Relaxed structures from a DFT study of the reaction Sn (second layer) + Si (top layer) → Sn (top layer) + Si (second layer) (direct exchange between the top two layers; the two bonded atoms swap places directly, with no adatom or vacancy to help) on H-covered Si(001)-2×1, strained by −1.5% in its plane

They can include metastable forms and reference structures, such as a clean host or a free molecule. Learned potentials proposed many of the starting structures, and made any amorphous part.

A slab (H48Si111Sn), relaxed in r2SCAN+rVV10 with the first 64 atoms held:
160
Lattice="15.1441 0 0 0 15.1441 0 0 0 22.5" pbc="T T F"
H 1.893 0.771 6
H 5.679 0.771 6
H 9.465 0.771 6
H 13.251 0.771 6
H 1.893 3.015 6
H 5.679 3.015 6
H 9.465 3.015 6
H 13.251 3.015 6
H 1.893 4.557 6
H 5.679 4.557 6
H 9.465 4.557 6
H 13.251 4.557 6
H 1.893 6.801 6
H 5.679 6.801 6
H 9.465 6.801 6
H 13.251 6.801 6
H 1.893 8.343 6
H 5.679 8.343 6
H 9.465 8.343 6
H 13.251 8.343 6
H 1.893 10.587 6
H 5.679 10.587 6
H 9.465 10.587 6
H 13.251 10.587 6
H 1.893 12.129 6
H 5.679 12.129 6
H 9.465 12.129 6
H 13.251 12.129 6
H 1.893 14.373 6
H 5.679 14.373 6
H 9.465 14.373 6
H 13.251 14.373 6
Si 1.893 1.893 6.98
Si 5.679 1.893 6.98
Si 9.465 1.893 6.98
Si 13.251 1.893 6.98
Si 1.893 5.679 6.98
Si 5.679 5.679 6.98
Si 9.465 5.679 6.98
Si 13.251 5.679 6.98
Si 1.893 9.465 6.98
Si 5.679 9.465 6.98
Si 9.465 9.465 6.98
Si 13.251 9.465 6.98
Si 1.893 13.251 6.98
Si 5.679 13.251 6.98
Si 9.465 13.251 6.98
Si 13.251 13.251 6.98
Si 0 1.893 8.354
Si 3.786 1.893 8.354
Si 7.572 1.893 8.354
Si 11.358 1.893 8.354
Si 0 5.679 8.354
Si 3.786 5.679 8.354
Si 7.572 5.679 8.354
Si 11.358 5.679 8.354
Si 0 9.465 8.354
Si 3.786 9.465 8.354
Si 7.572 9.465 8.354
Si 11.358 9.465 8.354
Si 0 13.251 8.354
Si 3.786 13.251 8.354
Si 7.572 13.251 8.354
Si 11.358 13.251 8.354
Si 3.826 0.002 9.729
Si 7.544 0.002 9.728
Si 11.394 0.001 9.723
Si 15.121 -0.001 9.722
Si 3.807 3.781 9.721
Si 7.54 3.789 9.732
Si 11.385 3.783 9.726
Si 15.102 3.785 9.724
Si 3.807 7.577 9.721
Si 7.539 7.569 9.732
Si 11.385 7.575 9.726
Si 15.102 7.573 9.724
Si 3.827 11.356 9.729
Si 7.544 11.357 9.728
Si 11.394 11.358 9.723
Si 15.121 11.359 9.722
Si 1.9 0 11.02
Si 9.472 0.005 11.02
Si 1.881 3.783 11.017
Si 9.468 3.788 11.03
Si 1.881 7.575 11.017
Si 9.467 7.569 11.03
Si 1.9 11.358 11.02
Si 9.472 11.353 11.02
Si 5.687 0.007 11.187
Si 5.664 3.772 11.169
Si 13.244 3.789 11.181
Si 5.664 7.585 11.169
Si 13.244 7.569 11.181
Si 5.687 11.351 11.187
Si 13.26 11.363 11.167
Si 13.26 15.14 11.167
Si 1.831 5.679 12.344
Si 9.476 13.251 12.346
Si 1.899 1.892 12.355
Si 9.48 1.895 12.365
Si 9.498 5.679 12.361
Si 1.899 9.465 12.355
Si 9.48 9.463 12.365
Si 1.901 13.251 12.355
Si 5.538 5.679 12.535
Si 5.692 1.899 12.613
Si 13.265 1.884 12.576
Si 13.229 5.679 12.603
Si 5.692 9.459 12.614
Si 13.265 9.474 12.576
Si 5.684 13.251 12.591
Si 13.263 13.251 12.582
Si 0.102 1.887 13.849
Si 11.288 1.879 13.849
Si 3.604 5.679 13.838
Si 0.102 9.47 13.849
Si 11.287 9.479 13.849
Si 7.682 13.25 13.84
Si 11.273 13.251 13.842
Si 3.688 1.896 13.861
Si 7.698 1.858 13.875
Si 0.066 5.679 13.863
Si 11.255 5.679 13.885
Si 3.688 9.462 13.861
Si 7.698 9.499 13.875
Si 0.106 13.251 13.851
Si 3.693 13.25 13.857
Sn 7.573 5.678 14.059
Si 3.096 -0.001 15.098
Si 0.67 3.782 15.097
Si 3.069 3.785 15.096
Si 10.741 3.752 15.13
Si 0.671 7.576 15.096
Si 3.069 7.573 15.097
Si 10.742 7.606 15.13
Si 0.696 11.359 15.095
Si 3.096 11.358 15.099
Si 8.285 11.39 15.094
Si 10.685 11.367 15.093
Si 0.696 15.142 15.095
Si 8.285 15.111 15.094
Si 10.684 15.135 15.093
Si 8.36 3.597 15.282
Si 8.36 7.76 15.281
H 3.655 -0.001 16.482
H 11.381 3.745 16.48
H 0.107 3.771 16.48
H 3.638 3.812 16.476
H 3.638 7.547 16.477
H 0.108 7.586 16.479
H 11.381 7.614 16.479
H 0.134 11.358 16.478
H 3.656 11.358 16.483
H 7.723 11.385 16.478
H 11.249 11.373 16.475
H 0.134 15.142 16.478
H 7.723 15.115 16.476
H 11.25 15.13 16.474
H 7.865 3.458 16.682
H 7.865 7.896 16.682

A slab (H48Si111Sn), relaxed in r2SCAN+rVV10 with the first 64 atoms held:
160
Lattice="15.1441 0 0 0 15.1441 0 0 0 22.5" pbc="T T F"
H 1.893 0.771 6
H 5.679 0.771 6
H 9.465 0.771 6
H 13.251 0.771 6
H 1.893 3.015 6
H 5.679 3.015 6
H 9.465 3.015 6
H 13.251 3.015 6
H 1.893 4.557 6
H 5.679 4.557 6
H 9.465 4.557 6
H 13.251 4.557 6
H 1.893 6.801 6
H 5.679 6.801 6
H 9.465 6.801 6
H 13.251 6.801 6
H 1.893 8.343 6
H 5.679 8.343 6
H 9.465 8.343 6
H 13.251 8.343 6
H 1.893 10.587 6
H 5.679 10.587 6
H 9.465 10.587 6
H 13.251 10.587 6
H 1.893 12.129 6
H 5.679 12.129 6
H 9.465 12.129 6
H 13.251 12.129 6
H 1.893 14.373 6
H 5.679 14.373 6
H 9.465 14.373 6
H 13.251 14.373 6
Si 1.893 1.893 6.98
Si 5.679 1.893 6.98
Si 9.465 1.893 6.98
Si 13.251 1.893 6.98
Si 1.893 5.679 6.98
Si 5.679 5.679 6.98
Si 9.465 5.679 6.98
Si 13.251 5.679 6.98
Si 1.893 9.465 6.98
Si 5.679 9.465 6.98
Si 9.465 9.465 6.98
Si 13.251 9.465 6.98
Si 1.893 13.251 6.98
Si 5.679 13.251 6.98
Si 9.465 13.251 6.98
Si 13.251 13.251 6.98
Si 0 1.893 8.354
Si 3.786 1.893 8.354
Si 7.572 1.893 8.354
Si 11.358 1.893 8.354
Si 0 5.679 8.354
Si 3.786 5.679 8.354
Si 7.572 5.679 8.354
Si 11.358 5.679 8.354
Si 0 9.465 8.354
Si 3.786 9.465 8.354
Si 7.572 9.465 8.354
Si 11.358 9.465 8.354
Si 0 13.251 8.354
Si 3.786 13.251 8.354
Si 7.572 13.251 8.354
Si 11.358 13.251 8.354
Si 3.817 0 9.724
Si 7.54 0 9.724
Si 11.395 0 9.722
Si 15.113 0 9.725
Si 3.816 3.784 9.722
Si 7.545 3.788 9.729
Si 11.389 3.786 9.726
Si 15.114 3.785 9.723
Si 3.82 7.572 9.729
Si 7.54 7.572 9.729
Si 11.383 7.572 9.732
Si 15.109 7.572 9.726
Si 3.816 11.36 9.722
Si 7.545 11.357 9.729
Si 11.389 11.358 9.726
Si 15.114 11.359 9.723
Si 1.893 0 11.02
Si 9.469 0 11.011
Si 1.893 3.785 11.019
Si 9.47 3.796 11.032
Si 1.891 7.572 11.019
Si 9.457 7.572 11.036
Si 9.47 11.347 11.032
Si 1.893 11.359 11.019
Si 5.676 0 11.173
Si 13.253 0 11.175
Si 5.675 3.78 11.169
Si 13.254 3.782 11.17
Si 5.682 7.572 11.184
Si 13.248 7.572 11.18
Si 5.675 11.364 11.169
Si 13.254 11.362 11.17
Si 9.469 1.89 12.349
Si 9.469 13.254 12.349
Si 1.894 1.893 12.354
Si 1.89 5.679 12.353
Si 9.46 5.686 12.383
Si 1.89 9.466 12.353
Si 9.46 9.458 12.384
Si 1.894 13.251 12.354
Si 5.677 1.89 12.587
Si 13.254 1.892 12.587
Si 5.666 5.666 12.583
Si 13.253 5.67 12.583
Si 5.666 9.478 12.583
Si 13.253 9.475 12.583
Si 5.677 13.254 12.587
Si 13.254 13.252 12.587
Si 7.674 1.867 13.841
Si 11.262 1.89 13.848
Si 7.674 13.277 13.841
Si 11.262 13.254 13.849
Si 0.1 1.893 13.852
Si 3.687 1.893 13.853
Si 7.643 5.596 13.851
Si 0.097 5.677 13.851
Si 3.681 5.677 13.852
Si 11.275 5.674 13.863
Si 0.097 9.467 13.851
Si 3.681 9.468 13.853
Si 7.643 9.548 13.852
Si 11.275 9.47 13.864
Si 0.1 13.252 13.852
Si 3.687 13.252 13.853
Si 0.692 0 15.095
Si 3.093 0 15.095
Si 8.27 0 15.094
Si 10.67 0 15.094
Si 8.264 3.733 15.092
Si 0.69 3.785 15.095
Si 3.091 3.785 15.096
Si 10.666 3.777 15.097
Si 0.688 7.572 15.091
Si 3.092 7.572 15.092
Si 0.69 11.359 15.095
Si 3.091 11.36 15.096
Si 8.263 11.412 15.093
Si 10.666 11.367 15.097
Si 10.857 7.572 15.156
Sn 8.245 7.572 15.352
H 0.134 0 16.479
H 3.65 0 16.48
H 7.705 0 16.475
H 11.23 0.001 16.478
H 7.703 3.741 16.475
H 0.131 3.785 16.479
H 3.649 3.787 16.48
H 11.219 3.766 16.483
H 0.133 7.572 16.477
H 3.648 7.573 16.478
H 11.565 7.572 16.47
H 0.132 11.359 16.479
H 3.649 11.358 16.48
H 7.702 11.404 16.476
H 11.219 11.378 16.484
H 7.587 7.57 16.935

A slab (H48Si111Sn), relaxed in r2SCAN+rVV10 with the first 64 atoms held:
160
Lattice="15.1441 0 0 0 15.1441 0 0 0 22.5" pbc="T T F"
H 1.893 0.771 6
H 5.679 0.771 6
H 9.465 0.771 6
H 13.251 0.771 6
H 1.893 3.015 6
H 5.679 3.015 6
H 9.465 3.015 6
H 13.251 3.015 6
H 1.893 4.557 6
H 5.679 4.557 6
H 9.465 4.557 6
H 13.251 4.557 6
H 1.893 6.801 6
H 5.679 6.801 6
H 9.465 6.801 6
H 13.251 6.801 6
H 1.893 8.343 6
H 5.679 8.343 6
H 9.465 8.343 6
H 13.251 8.343 6
H 1.893 10.587 6
H 5.679 10.587 6
H 9.465 10.587 6
H 13.251 10.587 6
H 1.893 12.129 6
H 5.679 12.129 6
H 9.465 12.129 6
H 13.251 12.129 6
H 1.893 14.373 6
H 5.679 14.373 6
H 9.465 14.373 6
H 13.251 14.373 6
Si 1.893 1.893 6.98
Si 5.679 1.893 6.98
Si 9.465 1.893 6.98
Si 13.251 1.893 6.98
Si 1.893 5.679 6.98
Si 5.679 5.679 6.98
Si 9.465 5.679 6.98
Si 13.251 5.679 6.98
Si 1.893 9.465 6.98
Si 5.679 9.465 6.98
Si 9.465 9.465 6.98
Si 13.251 9.465 6.98
Si 1.893 13.251 6.98
Si 5.679 13.251 6.98
Si 9.465 13.251 6.98
Si 13.251 13.251 6.98
Si 0 1.893 8.354
Si 3.786 1.893 8.354
Si 7.572 1.893 8.354
Si 11.358 1.893 8.354
Si 0 5.679 8.354
Si 3.786 5.679 8.354
Si 7.572 5.679 8.354
Si 11.358 5.679 8.354
Si 0 9.465 8.354
Si 3.786 9.465 8.354
Si 7.572 9.465 8.354
Si 11.358 9.465 8.354
Si 0 13.251 8.354
Si 3.786 13.251 8.354
Si 7.572 13.251 8.354
Si 11.358 13.251 8.354
Si 7.544 0.001 9.729
Si 11.389 0 9.726
Si 15.114 -0.001 9.723
Si 3.82 3.786 9.728
Si 7.541 3.785 9.728
Si 11.384 3.786 9.732
Si 15.11 3.786 9.726
Si 3.816 7.574 9.722
Si 7.544 7.571 9.729
Si 11.39 7.571 9.726
Si 15.114 7.573 9.723
Si 3.818 11.358 9.724
Si 7.54 11.358 9.725
Si 11.394 11.359 9.722
Si 15.113 11.358 9.725
Si 3.816 15.142 9.722
Si 1.893 -0.001 11.019
Si 9.469 0.009 11.031
Si 1.892 3.786 11.019
Si 9.458 3.785 11.035
Si 1.893 7.573 11.019
Si 9.469 7.562 11.03
Si 1.894 11.358 11.019
Si 9.469 11.359 11.012
Si 5.683 3.785 11.183
Si 13.249 3.786 11.178
Si 5.675 7.578 11.169
Si 13.255 7.576 11.171
Si 5.677 11.358 11.173
Si 13.253 11.359 11.175
Si 5.675 15.138 11.169
Si 13.254 15.139 11.171
Si 9.47 9.468 12.348
Si 1.89 1.892 12.354
Si 9.461 1.899 12.383
Si 1.889 5.68 12.353
Si 9.461 5.673 12.38
Si 1.894 9.465 12.354
Si 9.469 13.248 12.35
Si 1.893 13.251 12.354
Si 5.665 1.879 12.582
Si 13.255 1.884 12.582
Si 5.665 5.692 12.582
Si 13.256 5.687 12.582
Si 5.677 9.468 12.587
Si 13.254 9.466 12.587
Si 5.677 13.247 12.586
Si 13.253 13.25 12.588
Si 7.644 5.764 13.847
Si 7.673 9.489 13.84
Si 11.262 9.467 13.848
Si 7.672 13.225 13.843
Si 7.643 1.807 13.85
Si 0.097 1.89 13.852
Si 3.681 1.89 13.854
Si 11.276 1.885 13.863
Si 0.098 5.681 13.853
Si 3.68 5.681 13.853
Si 11.278 5.684 13.86
Si 0.099 9.466 13.852
Si 3.687 9.465 13.854
Si 11.261 13.247 13.85
Si 0.1 13.25 13.852
Si 3.687 13.25 13.853
Si 0.688 3.785 15.093
Si 3.091 3.786 15.094
Si 0.69 7.573 15.095
Si 3.091 7.574 15.096
Si 8.267 7.625 15.093
Si 10.668 7.579 15.095
Si 0.692 11.358 15.095
Si 3.093 11.358 15.095
Si 8.268 11.356 15.093
Si 10.669 11.355 15.094
Si 0.69 15.143 15.096
Si 3.091 15.141 15.096
Si 8.263 15.09 15.096
Si 10.666 15.133 15.099
Si 10.863 3.785 15.154
Sn 8.25 3.787 15.346
H 0.131 -0.001 16.48
H 3.649 -0.001 16.481
H 0.13 3.784 16.478
H 3.651 3.787 16.478
H 11.569 3.784 16.47
H 0.132 7.574 16.48
H 3.648 7.572 16.482
H 7.708 7.614 16.478
H 11.223 7.587 16.482
H 0.134 11.357 16.479
H 3.65 11.359 16.48
H 7.703 11.353 16.475
H 11.226 11.354 16.479
H 7.702 15.097 16.48
H 11.219 15.127 16.485
H 7.59 3.804 16.927

A slab (H48Si111Sn), relaxed in r2SCAN+rVV10 with the first 64 atoms held:
160
Lattice="15.1441 0 0 0 15.1441 0 0 0 25" pbc="T T F"
H 1.893 0.771 6
H 5.679 0.771 6
H 9.465 0.771 6
H 13.251 0.771 6
H 1.893 3.015 6
H 5.679 3.015 6
H 9.465 3.015 6
H 13.251 3.015 6
H 1.893 4.557 6
H 5.679 4.557 6
H 9.465 4.557 6
H 13.251 4.557 6
H 1.893 6.801 6
H 5.679 6.801 6
H 9.465 6.801 6
H 13.251 6.801 6
H 1.893 8.343 6
H 5.679 8.343 6
H 9.465 8.343 6
H 13.251 8.343 6
H 1.893 10.587 6
H 5.679 10.587 6
H 9.465 10.587 6
H 13.251 10.587 6
H 1.893 12.129 6
H 5.679 12.129 6
H 9.465 12.129 6
H 13.251 12.129 6
H 1.893 14.373 6
H 5.679 14.373 6
H 9.465 14.373 6
H 13.251 14.373 6
Si 1.893 1.893 6.98
Si 5.679 1.893 6.98
Si 9.465 1.893 6.98
Si 13.251 1.893 6.98
Si 1.893 5.679 6.98
Si 5.679 5.679 6.98
Si 9.465 5.679 6.98
Si 13.251 5.679 6.98
Si 1.893 9.465 6.98
Si 5.679 9.465 6.98
Si 9.465 9.465 6.98
Si 13.251 9.465 6.98
Si 1.893 13.251 6.98
Si 5.679 13.251 6.98
Si 9.465 13.251 6.98
Si 13.251 13.251 6.98
Si 0 1.893 8.354
Si 3.786 1.893 8.354
Si 7.572 1.893 8.354
Si 11.358 1.893 8.354
Si 0 5.679 8.354
Si 3.786 5.679 8.354
Si 7.572 5.679 8.354
Si 11.358 5.679 8.354
Si 0 9.465 8.354
Si 3.786 9.465 8.354
Si 7.572 9.465 8.354
Si 11.358 9.465 8.354
Si 0 13.251 8.354
Si 3.786 13.251 8.354
Si 7.572 13.251 8.354
Si 11.358 13.251 8.354
Si 3.827 0.002 9.729
Si 7.545 0.002 9.728
Si 11.395 0 9.722
Si 15.121 -0.001 9.722
Si 3.808 3.781 9.721
Si 7.54 3.789 9.732
Si 11.385 3.785 9.727
Si 15.102 3.785 9.724
Si 3.808 7.577 9.721
Si 7.54 7.569 9.732
Si 11.385 7.573 9.727
Si 15.102 7.573 9.724
Si 3.827 11.356 9.729
Si 7.545 11.357 9.728
Si 11.395 11.358 9.722
Si 15.121 11.359 9.722
Si 1.9 0 11.02
Si 9.473 0.005 11.02
Si 1.881 3.783 11.016
Si 9.466 3.791 11.033
Si 1.881 7.576 11.016
Si 9.467 7.567 11.033
Si 1.9 11.358 11.02
Si 9.473 11.353 11.02
Si 5.687 0.007 11.187
Si 5.665 3.772 11.169
Si 13.244 3.789 11.18
Si 5.665 7.586 11.17
Si 13.244 7.569 11.18
Si 5.687 11.352 11.187
Si 13.26 11.363 11.166
Si 13.26 15.14 11.166
Si 1.828 5.679 12.342
Si 9.476 13.251 12.346
Si 1.9 1.893 12.355
Si 9.482 1.895 12.363
Si 9.49 5.679 12.37
Si 1.9 9.465 12.355
Si 9.482 9.463 12.363
Si 1.902 13.251 12.355
Si 5.539 5.679 12.537
Si 5.692 1.899 12.613
Si 13.265 1.884 12.575
Si 13.229 5.679 12.602
Si 5.692 9.459 12.613
Si 13.265 9.474 12.575
Si 5.684 13.251 12.591
Si 13.262 13.251 12.581
Si 0.102 1.888 13.848
Si 11.289 1.88 13.846
Si 3.601 5.679 13.833
Si 0.102 9.47 13.848
Si 11.289 9.479 13.847
Si 7.682 13.251 13.841
Si 11.272 13.251 13.841
Si 3.689 1.896 13.861
Si 7.7 1.861 13.871
Si 0.064 5.679 13.863
Si 11.255 5.679 13.884
Si 3.689 9.462 13.861
Si 7.7 9.498 13.871
Si 0.106 13.251 13.85
Si 3.693 13.251 13.857
Sn 7.567 5.679 14.074
Si 0.695 -0.001 15.095
Si 3.097 0 15.099
Si 0.669 3.782 15.096
Si 3.069 3.787 15.095
Si 10.745 3.752 15.128
Si 0.669 7.576 15.096
Si 3.069 7.571 15.094
Si 10.745 7.606 15.128
Si 0.695 11.359 15.095
Si 3.097 11.358 15.099
Si 8.284 11.388 15.091
Si 10.684 11.367 15.091
Si 8.284 15.114 15.091
Si 10.684 15.136 15.091
Si 8.363 3.594 15.284
Si 8.362 7.765 15.284
H 0.135 -0.001 16.478
H 3.651 0 16.484
H 11.38 3.744 16.479
H 0.109 3.771 16.479
H 3.637 3.817 16.475
H 3.636 7.542 16.475
H 0.11 7.587 16.479
H 11.38 7.615 16.479
H 0.135 11.359 16.478
H 3.652 11.359 16.484
H 7.724 11.381 16.474
H 11.246 11.372 16.474
H 7.724 15.121 16.475
H 11.246 15.131 16.474
H 7.879 3.444 16.687
H 7.878 7.914 16.687
